Relaxed structures from a DFT study of the (-111) twin boundary in monoclinic ZrO2

They can include metastable forms and reference structures, such as a clean host or a free molecule. Learned potentials proposed many of the starting structures, and made any amorphous part.

One form of the boundary (80 O and 40 Zr atoms), relaxed in r2SCAN:
120
Lattice="6.7816 0 0 3.2537 6.578 0 3.0369 1.3184 31.6269" pbc="T T T"
Zr 6.767 2.961 0.093
O 1.958 2.062 0.241
Zr 5.01 6.589 0.341
O 5.248 4.374 0.661
O 6.545 0.933 0.868
O 3.719 0.092 1.245
O 3.058 4.062 1.921
O 7.004 3.252 2.31
O 4.774 6.369 2.501
Zr 5.003 4.154 2.827
O 4.806 2.105 2.887
Zr 6.777 1.212 3.078
Zr 3.499 0.575 3.245
O 8.728 6.228 3.412
Zr 8.556 4.173 3.519
O 1.955 1.965 3.814
O 6.537 5.095 4.051
O 3.738 4.241 4.442
O 6.517 1.698 5.086
O 3.715 0.856 5.41
O 8.296 3.944 5.656
Zr 1.724 1.759 5.999
O 4.749 6.278 5.996
Zr 6.692 5.402 6.113
Zr 3.443 4.719 6.512
Zr 5.294 1.727 6.715
O 5.487 3.915 6.815
O 8.476 6.077 6.986
O 3.356 2.62 7.201
O 7.227 1.967 7.562
O 3.598 5.57 8.383
O 6.377 6.601 8.608
O 5.236 1.39 8.913
O 8.557 3.696 9.032
Zr 8.409 5.788 9.217
Zr 3.267 2.202 9.382
Zr 6.72 2.788 9.584
O 4.707 3.654 9.812
Zr 4.932 5.743 9.864
O 8.18 1.374 10.177
O 6.851 4.833 10.411
O 9.646 5.898 10.816
O 3.618 1.592 11.361
O 6.435 2.474 11.747
O 5.112 5.936 12.039
Zr 8.415 1.566 12.327
O 8.635 3.631 12.362
Zr 6.638 4.515 12.572
Zr 9.913 5.19 12.756
Zr 4.903 1.538 12.972
O 7.929 6.064 12.983
O 4.665 3.746 13.305
O 6.89 0.647 13.532
O 2.94 1.497 13.896
O 6.871 3.999 14.565
O 9.691 4.883 14.947
O 5.136 1.747 15.153
Zr 4.9 3.956 15.469
O 5.108 6.014 15.532
Zr 9.909 6.915 15.734
Zr 3.163 0.981 15.893
O 7.964 1.882 16.095
Zr 8.172 3.94 16.158
O 7.936 6.15 16.474
O 3.381 3.013 16.68
O 6.201 3.897 17.061
O 10.132 6.4 17.731
O 6.182 7.249 18.095
O 8.407 4.151 18.322
O 5.144 1.832 18.644
Zr 8.169 6.358 18.655
Zr 3.159 2.706 18.871
Zr 6.434 3.381 19.054
O 4.437 4.266 19.265
Zr 4.657 6.33 19.3
O 7.96 1.96 19.588
O 6.637 5.422 19.88
O 9.454 6.304 20.266
O 3.426 1.998 20.81
O 6.221 3.063 21.216
O 4.892 6.523 21.45
Zr 8.14 2.153 21.763
O 8.366 4.243 21.815
Zr 6.352 5.109 22.043
Zr 9.805 5.694 22.245
Zr 4.663 2.108 22.41
O 4.515 4.2 22.595
O 7.836 6.506 22.714
O 6.695 1.295 23.019
O 9.475 2.327 23.244
O 5.845 5.93 24.065
O 9.716 5.276 24.426
O 4.597 1.819 24.641
O 7.585 3.982 24.812
Zr 7.778 6.169 24.912
Zr 9.629 3.178 25.115
Zr 6.38 2.494 25.514
O 8.323 1.619 25.631
Zr 11.349 6.138 25.628
O 4.776 3.952 25.971
O 9.357 7.04 26.216
O 6.556 6.199 26.541
O 9.334 3.655 27.185
O 6.535 2.801 27.576
O 11.117 5.932 27.813
Zr 4.517 3.724 28.108
O 4.344 1.668 28.215
Zr 9.574 7.322 28.382
Zr 6.295 6.684 28.548
O 8.266 5.791 28.739
Zr 8.069 3.742 28.8
O 8.298 1.528 29.126
O 6.068 4.645 29.317
O 10.014 3.835 29.706
O 9.353 7.805 30.382
O 6.527 6.963 30.758
O 7.824 3.522 30.966
Zr 8.062 1.308 31.286
O 11.114 5.835 31.386
Zr 6.305 4.936 31.534

One form of the boundary (176 O and 88 Zr atoms), relaxed in r2SCAN:
264
Lattice="10.3094 -6.578 0 3.2537 6.578 0 0.4684 -4.1133 34.9652" pbc="T T T"
O 3.056 1.962 0.329
O 9.847 1.957 0.332
O 10.548 -5.429 0.721
O 7.019 1.146 0.722
O 8.305 -2.292 0.916
O 4.773 4.292 0.916
Zr 8.562 -4.509 1.24
Zr 5.03 2.066 1.227
O 4.826 0.023 1.364
O 11.613 0.023 1.381
Zr 6.793 -0.875 1.51
Zr 3.262 5.708 1.518
Zr 3.507 -1.535 1.665
Zr 10.299 -1.543 1.677
O 5.478 -2.442 1.804
O 12.274 -2.442 1.815
Zr 1.745 2.093 1.93
Zr 8.536 2.089 1.92
O 1.987 -0.122 2.263
O 8.787 -0.133 2.258
O 10.073 -3.557 2.466
O 6.535 3.022 2.452
O 7.246 -4.386 2.807
O 3.721 2.165 2.814
O 6.589 -0.458 3.507
O 13.366 -0.447 3.537
O 10.555 -1.26 3.91
O 3.739 -1.245 3.884
O 1.522 1.885 4.095
O 8.292 1.856 4.071
Zr 1.752 -0.344 4.427
Zr 8.553 -0.34 4.432
O 8.363 -2.391 4.522
O 4.801 4.187 4.511
Zr 10.29 -3.262 4.709
Zr 6.78 3.299 4.658
Zr 7.005 -3.962 4.814
Zr 3.526 2.597 4.8
O 9.021 -4.837 4.955
O 5.483 1.715 4.985
Zr 5.273 -0.353 5.085
Zr 12.046 -0.279 5.12
O 5.479 -2.55 5.37
O 12.319 -2.538 5.402
O 10.092 0.592 5.636
O 3.249 0.592 5.68
O 7.24 -0.279 6.007
O 0.496 -0.161 6.071
O 3.292 -2.693 6.648
O 10.144 -2.754 6.811
O 7.263 -3.635 6.866
O 3.73 2.872 6.965
O 4.996 -0.546 7.195
O 11.818 -0.574 7.257
Zr 12.205 -2.75 7.457
O 8.378 1.683 7.516
Zr 5.333 -2.824 7.601
Zr 3.59 0.824 7.853
Zr 6.921 0.3 7.99
Zr 10.377 0.925 7.959
Zr 10.45 -6.341 8.068
O 1.611 1.896 8.095
O 9.138 -4.827 8.248
Zr 8.57 -2.774 8.217
Zr 5.296 3.792 8.221
O 5.363 1.718 8.444
O 2.134 -0.597 8.494
O 8.923 -0.563 8.539
O 6.761 -1.675 8.598
O 3.264 4.673 8.714
O 4.004 -3.097 9.091
O 6.983 -3.996 9.278
O 4.093 -0.081 9.89
O 10.916 -0.028 9.906
O 6.984 0.552 10.222
O 10.525 -6.066 10.287
O 9.201 -2.695 10.254
O 5.287 3.973 10.42
Zr 2.189 -0.408 10.727
Zr 8.962 -0.401 10.731
O 2.341 1.686 10.948
O 11.989 -2.471 11.034
Zr 7.107 2.56 10.988
Zr 10.663 -4.079 11.08
Zr 7.121 -3.443 11.202
O 5.244 -2.466 11.305
O 8.995 1.564 11.293
Zr 5.413 -0.427 11.396
Zr 12.15 -0.421 11.449
Zr 3.591 3.259 11.385
O 5.171 1.826 11.826
O 8.701 -4.762 11.854
O 7.453 -1.396 11.92
O 0.544 -1.306 12.063
O 10.263 -0.753 12.329
O 3.434 -0.64 12.326
O 10.883 -4.272 13.051
O 7.292 2.384 13.101
O 3.379 3.012 13.439
O 6.931 -3.583 13.468
O 9.125 -6.712 13.637
O 5.638 -0.169 13.565
Zr 8.892 -4.505 13.98
Zr 5.417 2.08 13.958
O 2.282 -2.455 14.212
O 9.099 -2.483 14.223
Zr 7.147 -1.566 14.191
Zr 0.353 -1.509 14.248
Zr 3.646 -0.898 14.358
Zr 10.411 -0.893 14.378
O 1.689 0.042 14.421
O 8.474 0.025 14.353
Zr 5.383 -4.524 14.62
Zr 12.186 -4.524 14.682
O 5.15 -2.284 14.994
O 11.934 -2.296 15.002
O 7.385 -5.461 15.169
O 3.866 1.12 15.15
O 10.246 -4.73 15.536
O 6.706 1.819 15.54
O 7.328 -1.827 16.239
O 0.544 -1.838 16.262
O 3.388 -1.115 16.619
O 10.162 -1.112 16.628
O 5.625 -4.277 16.777
O 12.417 -4.276 16.797
Zr 5.39 -2.044 17.136
Zr 12.156 -2.036 17.147
O 9.089 -6.589 17.378
Zr 7.131 -5.678 17.397
O 5.565 -0.017 17.391
Zr 3.625 0.889 17.398
Zr 10.407 -5.002 17.567
O 8.467 -4.096 17.574
Zr 6.901 1.565 17.568
O 4.943 2.475 17.587
Zr 1.876 -2.077 17.818
Zr 8.641 -2.07 17.829
O 1.615 0.163 18.169
O 8.407 0.163 18.188
O 3.87 -3.002 18.337
O 10.643 -2.999 18.347
O 6.703 -2.286 18.726
O 13.488 -2.275 18.704
O 7.326 -5.933 19.425
O 3.785 0.617 19.429
O 10.165 -5.233 19.815
O 6.647 1.347 19.796
O 2.097 -1.817 19.963
O 8.882 -1.83 19.971
Zr 1.846 0.411 20.283
Zr 8.649 0.411 20.345
O 12.342 -4.155 20.544
O 5.558 -4.139 20.612
Zr 3.62 -3.22 20.587
Zr 10.386 -3.215 20.607
Zr 13.678 -2.604 20.717
O 4.933 -1.63 20.742
Zr 6.884 -2.548 20.775
O 11.749 -1.659 20.754
Zr 8.614 -6.193 21.007
Zr 5.14 0.392 20.985
O 4.906 2.599 21.328
O 8.394 -3.944 21.4
O 10.653 -7.125 21.526
O 7.1 -0.53 21.497
O 6.74 -6.497 21.864
O 3.149 0.159 21.914
O 10.597 -3.474 22.639
O 3.769 -3.361 22.637
O 13.487 -2.807 22.902
O 6.579 -2.717 23.045
O 8.861 -5.94 23.139
O 5.331 0.649 23.111
Zr 1.882 -3.693 23.516
Zr 10.44 -7.373 23.58
Zr 8.618 -3.686 23.569
O 5.037 -5.677 23.672
O 8.788 -1.647 23.66
Zr 6.91 -0.671 23.764
O 2.042 -1.643 23.931
Zr 3.369 -0.034 23.885
Zr 6.924 -6.673 23.977
O 11.69 -5.799 24.017
Zr 5.07 -3.712 24.234
Zr 11.842 -3.705 24.238
O 8.745 -8.086 24.545
O 7.047 -4.666 24.743
O 4.831 -1.418 24.711
O 3.507 1.952 24.678
O 3.116 -4.085 25.059
O 9.938 -4.032 25.076
O 7.049 -0.117 25.687
O 10.028 -1.016 25.874
O 10.768 -8.786 26.252
O 5.109 -3.551 26.426
O 7.27 -2.438 26.368
O 8.668 -5.832 26.521
O 11.898 -3.516 26.471
Zr 8.736 -7.906 26.744
Zr 5.462 -1.339 26.748
O 4.893 0.714 26.717
O 12.421 -6.01 26.87
Zr 3.581 2.227 26.897
Zr 3.655 -5.039 27.006
Zr 7.11 -4.413 26.976
Zr 10.442 -4.937 27.112
O 5.654 -5.797 27.449
Zr 8.698 -1.289 27.364
Zr 1.827 -1.364 27.508
O 2.214 -3.539 27.708
O 9.035 -3.567 27.77
O 10.301 -6.985 28.001
O 6.768 -0.478 28.099
O 3.887 -1.359 28.154
O 10.74 -1.42 28.317
O 13.535 -3.952 28.894
O 6.792 -3.835 28.958
O 3.94 -4.705 29.329
O 10.782 -4.705 29.285
O 1.712 -1.575 29.563
O 8.553 -1.563 29.595
Zr 1.986 -3.834 29.845
Zr 8.759 -3.76 29.88
O 8.549 -5.828 29.98
O 5.011 0.724 30.01
Zr 10.506 -6.71 30.165
Zr 7.026 -0.151 30.151
Zr 7.252 -7.412 30.307
Zr 3.741 -0.851 30.256
O 5.669 -1.722 30.444
O 9.23 -8.3 30.454
Zr 5.478 -3.773 30.534
Zr 12.28 -3.769 30.538
O 5.739 -5.969 30.894
O 12.51 -5.999 30.87
O 3.477 -2.853 31.055
O 10.293 -2.869 31.081
O 0.665 -3.667 31.428
O 7.442 -3.656 31.458
O 10.31 -6.278 32.151
O 6.786 0.273 32.159
O 7.497 -7.135 32.513
O 3.959 -0.556 32.5
O 5.245 -3.98 32.707
O 12.045 -3.991 32.702
Zr 5.495 -6.202 33.046
Zr 12.286 -6.207 33.035
O 1.758 -1.671 33.15
O 8.554 -1.671 33.161
Zr 3.732 -2.57 33.289
Zr 10.524 -2.578 33.3
Zr 10.769 -9.822 33.447
Zr 7.239 -3.238 33.455
O 2.418 -4.136 33.585
O 9.206 -4.137 33.601
Zr 9.002 -6.179 33.738
Zr 5.469 0.396 33.725
O 9.258 -8.405 34.049
O 5.726 -1.821 34.049
O 7.012 -5.259 34.243
O 3.483 1.316 34.244
O 4.184 -6.07 34.633
O 10.976 -6.075 34.636

One form of the boundary (88 O and 44 Zr atoms), relaxed in r2SCAN:
132
Lattice="6.7816 0 0 3.2537 6.578 0 -2.8847 2.0544 35.0151" pbc="T T T"
O 3.065 1.934 0.33
O 7.023 1.141 0.725
O 4.774 4.287 0.915
Zr 5.038 2.063 1.228
O 8.089 6.601 1.405
Zr 3.264 5.704 1.526
Zr 6.771 5.03 1.673
O 1.955 4.127 1.784
Zr 1.748 2.089 1.925
O 5.258 6.444 2.268
O 6.54 3.02 2.465
O 3.718 2.199 2.796
O 3.071 6.073 3.534
O 7.021 5.304 3.916
O 1.519 1.864 4.081
Zr 5.032 6.224 4.428
O 4.841 4.174 4.577
Zr 6.768 3.295 4.715
Zr 3.513 2.572 4.792
O 5.49 1.707 4.921
Zr 8.521 6.262 5.123
O 1.99 4.009 5.394
O 3.283 0.586 5.662
O 3.751 6.377 6.028
O 6.628 3.753 6.818
O 3.729 2.876 6.883
O 8.276 5.953 7.212
Zr 1.903 3.771 7.461
O 1.597 1.794 7.943
Zr 3.646 0.842 8.01
Zr 3.467 6.784 8.019
O 5.641 1.66 8.185
Zr 5.099 3.693 8.261
O 5.463 5.903 8.547
O 3.267 4.773 8.609
O 3.679 2.421 9.366
O 7.472 6.366 9.918
O 5.781 3.746 10.279
O 3.535 6.958 10.29
Zr 5.54 5.966 10.758
O 1.792 3.856 10.99
Zr 0.454 2.293 11.176
Zr 3.723 2.924 11.248
O 2.345 1.338 11.38
Zr 1.972 5.894 11.401
O 5.277 1.617 11.902
O 3.97 4.954 11.937
O 6.851 5.554 12.321
O 0.61 2.227 13.154
O 3.477 2.804 13.516
O 2.202 6.19 13.58
Zr 5.46 1.865 14.017
Zr 3.706 4.816 14.245
O 5.637 3.886 14.31
O 5.056 6.398 14.316
Zr 6.991 5.452 14.367
Zr 1.976 1.823 14.679
O 1.71 4.083 15.044
O 7.216 7.449 15.178
O 0.032 1.545 15.553
O 3.877 4.607 16.281
O 6.724 5.27 16.66
O 2.197 2.086 16.793
Zr 1.94 4.34 17.172
Zr 6.956 7.264 17.435
O 5.037 2.28 17.528
O 2.113 6.352 17.487
Zr 0.194 1.369 17.581
Zr 5.211 4.293 17.844
O 4.953 6.546 18.222
O 0.427 3.362 18.355
O 3.274 4.025 18.734
O 7.119 7.087 19.463
O -0.065 1.183 19.837
O 5.441 4.55 19.971
Zr 5.175 6.809 20.336
Zr 0.16 3.18 20.648
O 2.095 2.234 20.699
O 1.514 4.746 20.705
Zr 3.445 3.816 20.77
Zr 1.691 6.768 20.998
O 4.948 2.442 21.436
O 3.673 5.829 21.499
O 6.54 6.406 21.861
O 0.3 3.078 22.694
O 3.181 3.679 23.078
O 1.873 7.015 23.113
Zr 5.178 2.738 23.614
O 4.805 7.294 23.635
Zr 3.427 5.708 23.768
Zr 6.696 6.339 23.839
O 5.359 4.776 24.025
Zr 1.611 2.666 24.257
O 3.616 1.674 24.725
O 1.369 4.887 24.736
O -0.322 2.266 25.097
O 3.471 6.211 25.65
O 3.884 3.859 26.406
O 1.688 2.729 26.468
Zr 2.052 4.939 26.754
O 1.51 6.973 26.83
Zr 3.684 1.849 26.996
Zr 3.505 7.79 27.006
O 5.553 6.838 27.073
Zr 5.248 4.861 27.554
O -1.125 2.679 27.803
O 3.422 5.756 28.132
O 0.522 4.879 28.197
O 3.399 2.256 28.987
O 3.868 8.047 29.353
O 5.16 4.623 29.621
Zr -1.37 2.371 29.892
O 1.661 6.926 30.094
Zr 3.638 6.06 30.223
Zr 0.382 5.337 30.3
O 2.31 4.458 30.438
Zr 2.119 2.408 30.587
O 5.632 6.769 30.934
O 0.13 3.328 31.099
O 4.08 2.559 31.481
O 3.433 6.433 32.219
O 0.611 5.613 32.55
O 1.892 2.188 32.747
Zr 5.403 6.543 33.091
O 5.196 4.505 33.231
Zr 0.38 3.602 33.342
Zr 3.887 2.928 33.49
O -0.938 2.031 33.61
Zr 2.112 6.569 33.787
O 2.377 4.345 34.1
O 0.128 7.491 34.29
O 4.086 6.698 34.685

One form of the boundary (80 O and 40 Zr atoms), relaxed in r2SCAN:
120
Lattice="6.7816 0 0 3.2537 6.578 0 0 0 31.4591" pbc="T T T"
O 6.448 1.988 0.337
O 3.621 1.156 0.717
O 8.167 4.287 0.914
Zr 1.631 2.071 1.24
O 1.43 0.022 1.334
Zr 6.655 5.704 1.495
Zr 3.369 5.046 1.668
O 5.353 4.143 1.834
Zr 5.131 2.093 1.925
O 8.633 6.457 2.243
O 3.14 3.022 2.46
O 7.11 2.154 2.839
O 6.44 6.2 3.496
O 3.628 5.322 3.861
O 4.893 1.908 4.069
O 8.165 4.184 4.423
Zr 8.374 6.236 4.429
Zr 3.379 3.332 4.672
Zr 6.861 2.653 4.806
O 2.108 1.786 5.106
Zr 5.135 6.262 5.07
O 6.669 0.632 5.539
O 5.36 4.03 5.484
O 7.126 6.275 6.037
O 3.07 4.272 6.571
O 7.141 2.869 7.103
O 4.839 6.228 7.126
O 4.885 1.743 7.268
Zr 6.785 0.862 7.684
Zr 5.008 3.766 7.671
Zr 8.412 4.151 8.046
Zr 3.381 0.477 8.058
O 6.511 5.032 8.462
O 3.213 2.939 8.603
O 8.768 6.158 8.627
O 1.443 0.983 9.159
O 5.499 2.986 9.693
O 3.734 0.741 10.246
O 8.296 3.921 10.19
O 3.735 5.075 10.623
Zr 3.508 2.973 10.66
Zr 8.488 5.942 10.923
Zr 1.753 0.043 11.057
O 6.538 0.895 11.306
Zr 6.747 2.947 11.301
O 6.52 5.197 11.661
O 2.001 2.033 11.869
O 4.813 2.911 12.234
O 8.737 5.443 12.891
O 4.767 6.311 13.269
O 7.006 3.168 13.487
Zr 6.758 5.382 13.804
O 3.727 0.854 13.896
Zr 1.742 1.757 14.062
Zr 5.028 2.415 14.234
O 3.057 3.311 14.395
Zr 3.258 5.36 14.489
O 6.54 0.998 14.815
O 5.248 4.445 15.013
O 8.075 5.277 15.392
O 1.961 1.301 16.067
O 4.787 2.133 16.447
O 3.495 5.58 16.644
Zr 6.777 1.218 16.97
O 6.978 3.267 17.064
Zr 5.007 4.163 17.225
Zr 8.293 4.821 17.398
O 6.309 5.724 17.563
Zr 3.277 1.196 17.655
O 3.03 3.41 17.972
O 5.269 0.267 18.19
O 1.298 1.135 18.568
O 5.223 3.667 19.225
O 8.034 4.545 19.59
O 3.516 1.381 19.798
Zr 3.288 3.631 20.158
O 3.497 5.683 20.153
Zr 8.283 6.535 20.402
Zr 1.547 0.636 20.536
O 6.3 1.503 20.836
Zr 6.527 3.605 20.799
O 6.302 5.837 21.213
O 1.739 2.657 21.269
O 4.537 3.592 21.767
O 8.592 5.595 22.3
O 1.268 0.42 22.832
O 6.823 3.639 22.856
O 3.524 1.546 22.997
Zr 1.624 2.427 23.413
Zr 6.654 6.101 23.401
Zr 5.028 2.812 23.788
Zr 3.251 5.716 23.776
O 5.151 4.835 24.191
O 5.196 0.35 24.333
O 2.894 3.709 24.357
O 6.965 2.306 24.889
O 2.91 0.303 25.422
O 3.366 5.946 25.92
O 4.675 2.548 25.975
Zr 4.9 0.316 26.389
O 7.927 4.792 26.353
Zr 3.174 3.925 26.653
Zr 6.656 3.246 26.787
Zr 1.661 0.342 27.03
O 1.87 2.394 27.036
O 5.143 4.67 27.39
O 6.407 1.256 27.599
O 3.596 0.378 27.964
O 2.925 4.424 28.62
O 6.895 3.556 28.999
O 1.403 0.121 29.216
Zr 4.904 4.485 29.534
O 4.682 2.435 29.625
Zr 6.667 1.532 29.791
Zr 3.38 0.874 29.964
O 8.605 6.556 30.125
Zr 8.404 4.507 30.219
O 1.868 2.291 30.545
O 6.414 5.422 30.742
O 3.588 4.59 31.122
